Relaxed structures: F-43m SiC(110) on Pnnm RuP2(010)

6 cells of SiC(110) on 5 of RuP2(010), with [1-1-2] along [100]; the film is strained by −4.2% and −4.2% in the plane and +1.5% along its normal. The learned potential PET-MAD placed the film on the substrate, for up to three pairs of terminations. DFT then relaxed up to 6 Å on each side of the interface, with the rest of the substrate held and the rest of the film rigid, and the same atoms of each slab alone.

The interface (72 C, 80 P, 40 Ru and 72 Si atoms), relaxed in r2SCAN+rVV10:
264
Lattice="0 5.1046 0 -14.4446 0 0 0 0 56" pbc="T T F"
P -11.556 4.296 7.594
P -8.667 4.296 7.594
P -5.778 4.296 7.594
P -2.889 4.296 7.594
P 0 4.296 7.594
Ru -13.002 2.588 8.392
Ru -10.113 2.588 8.392
Ru -7.224 2.588 8.392
Ru -4.335 2.588 8.392
Ru -1.447 2.588 8.392
P -11.556 0.857 9.046
P -8.667 0.857 9.046
P -5.778 0.857 9.046
P -2.889 0.857 9.046
P 0 0.857 9.046
P -12.999 3.389 10.484
P -10.11 3.389 10.484
P -7.221 3.389 10.484
P -4.332 3.389 10.484
P -1.443 3.389 10.484
Ru -11.554 0.003 11.257
Ru -8.665 0.003 11.257
Ru -5.776 0.003 11.257
Ru -2.888 0.003 11.257
Ru 0.001 0.003 11.257
P -12.998 1.716 11.972
P -10.109 1.716 11.972
P -7.22 1.716 11.972
P -4.331 1.716 11.972
P -1.442 1.716 11.972
P -11.556 4.277 13.439
P -8.667 4.277 13.439
P -5.778 4.277 13.439
P -2.889 4.277 13.439
P 0 4.277 13.439
Ru -13 2.552 14.183
Ru -10.111 2.552 14.183
Ru -7.222 2.552 14.183
Ru -4.333 2.552 14.183
Ru -1.444 2.552 14.183
P -11.556 0.828 14.927
P -8.667 0.828 14.927
P -5.778 0.828 14.927
P -2.889 0.828 14.927
P 0 0.828 14.927
P -13 3.38 16.385
P -10.111 3.38 16.385
P -7.222 3.38 16.385
P -4.333 3.38 16.385
P -1.444 3.38 16.385
Ru -11.556 0 17.129
Ru -8.667 0 17.129
Ru -5.778 0 17.129
Ru -2.889 0 17.129
Ru 0 0 17.129
P -13 1.724 17.873
P -10.111 1.724 17.873
P -7.222 1.724 17.873
P -4.333 1.724 17.873
P -1.444 1.724 17.873
P -11.556 4.277 19.33
P -8.667 4.277 19.33
P -5.778 4.277 19.33
P -2.889 4.277 19.33
P 0 4.277 19.33
Ru -13 2.552 20.075
Ru -10.111 2.552 20.075
Ru -7.222 2.552 20.075
Ru -4.333 2.552 20.075
Ru -1.444 2.552 20.075
P -11.556 0.828 20.819
P -8.667 0.828 20.819
P -5.778 0.828 20.819
P -2.889 0.828 20.819
P 0 0.828 20.819
P -13 3.38 22.276
P -10.111 3.38 22.276
P -7.222 3.38 22.276
P -4.333 3.38 22.276
P -1.444 3.38 22.276
Ru -11.556 0 23.02
Ru -8.667 0 23.02
Ru -5.778 0 23.02
Ru -2.889 0 23.02
Ru 0 0 23.02
P -13 1.724 23.764
P -10.111 1.724 23.764
P -7.222 1.724 23.764
P -4.333 1.724 23.764
P -1.444 1.724 23.764
P -11.548 4.27 25.187
P -8.651 4.271 25.23
P -5.781 4.269 25.238
P -2.914 4.286 25.229
P -0.035 4.254 25.183
Ru -12.981 2.574 25.904
Ru -7.245 2.54 25.994
Ru -1.46 2.547 25.963
Ru -10.115 2.562 25.963
Ru -4.34 2.553 25.985
P -11.54 0.834 26.663
P -8.694 0.823 26.74
P -2.916 0.845 26.718
P -0.04 0.814 26.656
P -5.787 0.802 26.775
P -12.985 3.51 27.975
P -10.15 3.458 28.102
P -7.227 3.425 28.189
P -1.531 3.423 28.217
P -4.241 3.491 28.241
Ru -0.028 5.05 28.77
Ru -11.627 0.072 28.883
Ru -5.819 5.034 28.909
Ru -2.901 0.275 28.968
Ru -8.788 5.075 29.021
P -13.005 1.813 29.233
P -7.259 1.603 29.45
P -1.253 1.585 29.677
P -10.173 1.904 29.654
P -3.862 2.204 29.99
Si -8.273 3.632 31.143
C -7.416 1.995 31.167
C -10.108 3.01 31.165
C -2.905 3.208 31.247
Si -1.031 3.592 31.21
Si -10.664 4.811 31.189
Si -3.549 4.935 31.226
C -12.451 4.999 31.236
C -5.366 4.978 31.241
C -0.561 1.796 31.333
Si -13.175 1.568 31.381
Si -5.62 1.653 31.381
C -10.032 0.661 32.722
Si -8.197 0.91 32.728
C -2.915 0.705 32.821
C -12.52 2.45 32.836
Si -10.695 2.357 32.786
Si -13.08 4.183 32.764
Si -5.882 4.198 32.795
C -7.708 4.269 32.8
C -0.461 4.266 32.839
Si -1.114 0.854 32.852
C -5.227 2.503 32.936
Si -3.423 2.46 32.882
C -7.677 1.676 34.344
C -10.106 3.259 34.329
Si -8.282 3.393 34.348
C -12.488 5.016 34.346
Si -10.66 4.998 34.334
Si -13.097 1.631 34.396
Si -5.854 1.651 34.418
C -0.473 1.659 34.392
C -2.845 3.317 34.409
Si -1.034 3.391 34.391
C -5.303 5.021 34.388
Si -3.481 5.024 34.389
C -10.094 0.747 35.91
Si -8.271 0.814 35.915
C -2.878 0.763 35.941
Si -1.056 0.809 35.944
C -12.5 2.468 35.94
Si -10.677 2.477 35.927
Si -13.074 4.201 35.93
C -7.7 4.188 35.93
Si -5.874 4.199 35.941
C -0.45 4.197 35.949
C -5.279 2.478 35.965
Si -3.456 2.49 35.953
Si -13.086 1.649 37.5
C -7.688 1.622 37.5
Si -5.864 1.649 37.5
C -0.465 1.622 37.5
C -10.095 3.324 37.5
C -2.873 3.324 37.5
Si -8.271 3.35 37.5
Si -1.049 3.35 37.5
C -12.502 5.025 37.5
C -5.28 5.025 37.5
Si -10.679 5.052 37.5
Si -3.456 5.052 37.5
C -10.095 0.771 39.062
Si -8.271 0.798 39.062
C -2.873 0.771 39.062
Si -1.049 0.798 39.062
C -12.502 2.473 39.062
Si -10.679 2.499 39.062
C -5.28 2.473 39.062
Si -3.456 2.499 39.062
Si -13.086 4.201 39.062
C -7.688 4.174 39.062
Si -5.864 4.201 39.062
C -0.465 4.174 39.062
Si -13.086 1.649 40.624
C -7.688 1.622 40.623
Si -5.864 1.649 40.624
C -0.465 1.622 40.623
C -10.095 3.324 40.623
C -2.873 3.324 40.623
Si -8.271 3.35 40.624
Si -1.049 3.35 40.624
C -12.502 5.025 40.623
C -5.28 5.025 40.623
Si -10.679 5.052 40.624
Si -3.456 5.052 40.624
C -10.095 0.771 42.185
Si -8.271 0.798 42.186
C -2.873 0.771 42.185
Si -1.049 0.798 42.186
C -12.502 2.473 42.185
Si -10.679 2.499 42.186
C -5.28 2.473 42.185
Si -3.456 2.499 42.186
Si -13.086 4.201 42.186
C -7.688 4.174 42.185
Si -5.864 4.201 42.186
C -0.465 4.174 42.185
C -7.687 1.625 43.739
C -0.465 1.625 43.739
Si -13.085 1.651 43.748
Si -5.863 1.651 43.748
C -10.094 3.326 43.739
C -2.872 3.326 43.739
Si -8.271 3.352 43.748
Si -1.048 3.352 43.748
C -12.502 5.028 43.739
C -5.28 5.028 43.739
Si -10.678 5.054 43.748
Si -3.456 5.054 43.748
C -10.098 0.769 45.313
Si -8.273 0.796 45.286
C -2.876 0.769 45.313
Si -1.051 0.796 45.286
C -12.505 2.47 45.313
Si -10.681 2.498 45.286
C -5.283 2.47 45.313
Si -3.458 2.498 45.286
Si -13.088 4.2 45.286
C -7.691 4.172 45.313
Si -5.866 4.2 45.286
C -0.468 4.172 45.313
C -7.679 1.639 46.861
C -0.456 1.639 46.861
Si -13.084 1.655 46.916
Si -5.861 1.655 46.916
C -10.086 3.34 46.861
C -2.864 3.34 46.861
Si -8.269 3.356 46.916
Si -1.047 3.356 46.916
C -12.493 5.042 46.861
C -5.271 5.042 46.861
Si -10.676 5.058 46.916
Si -3.454 5.058 46.916
Si -8.395 0.626 48.209
Si -1.173 0.626 48.209
Si -10.802 2.327 48.209
Si -3.58 2.327 48.209
Si -13.21 4.029 48.209
Si -5.987 4.029 48.209
C -10.099 0.767 48.476
C -2.877 0.767 48.476
C -12.506 2.468 48.476
C -5.284 2.468 48.476
C -7.691 4.17 48.476
C -0.469 4.17 48.476

The strained slab of F-43m SiC(110) alone (72 C and 72 Si atoms), relaxed in r2SCAN+rVV10:
144
Lattice="0 5.1046 0 -14.4446 0 0 0 0 30.72" pbc="T T F"
C -7.727 1.633 6.7
C -0.505 1.632 6.7
C -10.135 3.334 6.699
C -2.912 3.334 6.7
C -12.542 5.035 6.699
C -5.32 5.035 6.7
Si -13.228 1.514 6.969
Si -6.006 1.514 6.969
Si -8.413 3.216 6.969
Si -1.191 3.216 6.969
Si -10.821 4.917 6.969
Si -3.598 4.917 6.969
C -10.111 0.814 8.322
Si -8.294 0.831 8.271
C -2.888 0.814 8.322
Si -1.071 0.832 8.271
C -12.519 2.516 8.322
Si -10.702 2.533 8.271
C -5.297 2.516 8.322
Si -3.479 2.533 8.271
Si -13.109 4.235 8.271
C -7.704 4.217 8.322
Si -5.887 4.235 8.271
C -0.482 4.218 8.322
C -7.718 1.648 9.88
C -0.494 1.649 9.88
Si -13.114 1.677 9.904
Si -5.893 1.676 9.904
C -10.125 3.35 9.878
C -2.902 3.35 9.879
Si -8.3 3.378 9.904
Si -1.077 3.378 9.904
C -12.532 5.052 9.879
Si -10.707 5.079 9.904
C -5.309 5.052 9.879
Si -3.484 5.079 9.904
Si -8.295 0.832 11.449
Si -1.073 0.832 11.449
Si -10.702 2.534 11.449
Si -3.48 2.534 11.449
Si -13.109 4.236 11.449
Si -5.887 4.235 11.449
C -10.12 0.806 11.456
C -2.897 0.806 11.456
C -12.526 2.507 11.456
C -5.304 2.507 11.456
C -7.711 4.208 11.456
C -0.489 4.209 11.457
Si -13.112 1.681 13.018
C -7.713 1.654 13.018
Si -5.889 1.681 13.018
C -0.491 1.654 13.018
C -10.121 3.356 13.018
Si -8.297 3.383 13.018
C -2.898 3.356 13.018
Si -1.075 3.383 13.018
C -12.528 5.058 13.018
Si -10.704 5.084 13.018
C -5.306 5.058 13.018
Si -3.482 5.084 13.018
C -10.121 0.804 14.58
Si -8.297 0.83 14.58
C -2.898 0.804 14.58
Si -1.075 0.83 14.58
C -12.528 2.505 14.58
Si -10.704 2.532 14.58
C -5.306 2.505 14.58
Si -3.482 2.532 14.58
Si -13.112 4.233 14.58
C -7.713 4.207 14.58
Si -5.889 4.233 14.58
C -0.491 4.207 14.58
Si -13.112 1.681 16.142
C -7.713 1.654 16.141
Si -5.889 1.681 16.142
C -0.491 1.654 16.141
C -10.121 3.356 16.141
Si -8.297 3.383 16.142
C -2.898 3.356 16.141
Si -1.075 3.383 16.142
C -12.528 5.058 16.141
Si -10.704 5.084 16.142
C -5.306 5.058 16.141
Si -3.482 5.084 16.142
C -10.121 0.804 17.703
Si -8.297 0.83 17.703
C -2.898 0.804 17.703
Si -1.075 0.83 17.703
C -12.528 2.505 17.703
Si -10.704 2.532 17.703
C -5.306 2.505 17.703
Si -3.482 2.532 17.703
Si -13.112 4.233 17.703
C -7.713 4.207 17.703
Si -5.889 4.233 17.703
C -0.491 4.207 17.703
Si -13.111 1.683 19.266
C -7.713 1.657 19.258
Si -5.889 1.683 19.266
C -0.49 1.657 19.258
C -10.12 3.359 19.258
Si -8.296 3.384 19.266
C -2.898 3.359 19.258
Si -1.074 3.384 19.266
C -12.528 5.06 19.258
Si -10.704 5.086 19.266
C -5.305 5.06 19.258
Si -3.481 5.086 19.266
C -10.124 0.801 20.831
Si -8.299 0.829 20.804
C -2.901 0.801 20.831
Si -1.076 0.829 20.804
C -12.531 2.503 20.831
Si -10.706 2.53 20.804
C -5.309 2.503 20.831
Si -3.484 2.53 20.804
Si -13.114 4.232 20.804
C -7.716 4.204 20.831
Si -5.891 4.232 20.804
C -0.494 4.204 20.831
Si -13.109 1.687 22.433
C -7.704 1.671 22.379
Si -5.887 1.687 22.433
C -0.482 1.671 22.379
C -10.112 3.373 22.379
Si -8.294 3.389 22.433
C -2.889 3.373 22.379
Si -1.072 3.389 22.433
C -12.519 5.074 22.379
Si -10.702 5.09 22.433
C -5.297 5.074 22.379
Si -3.48 5.09 22.433
Si -8.42 0.658 23.726
Si -1.198 0.658 23.726
Si -10.828 2.36 23.726
Si -3.606 2.36 23.726
Si -13.235 4.061 23.726
Si -6.013 4.061 23.726
C -10.125 0.799 23.994
C -2.902 0.799 23.994
C -12.532 2.501 23.994
C -5.31 2.501 23.994
C -7.717 4.202 23.994
C -0.495 4.202 23.994
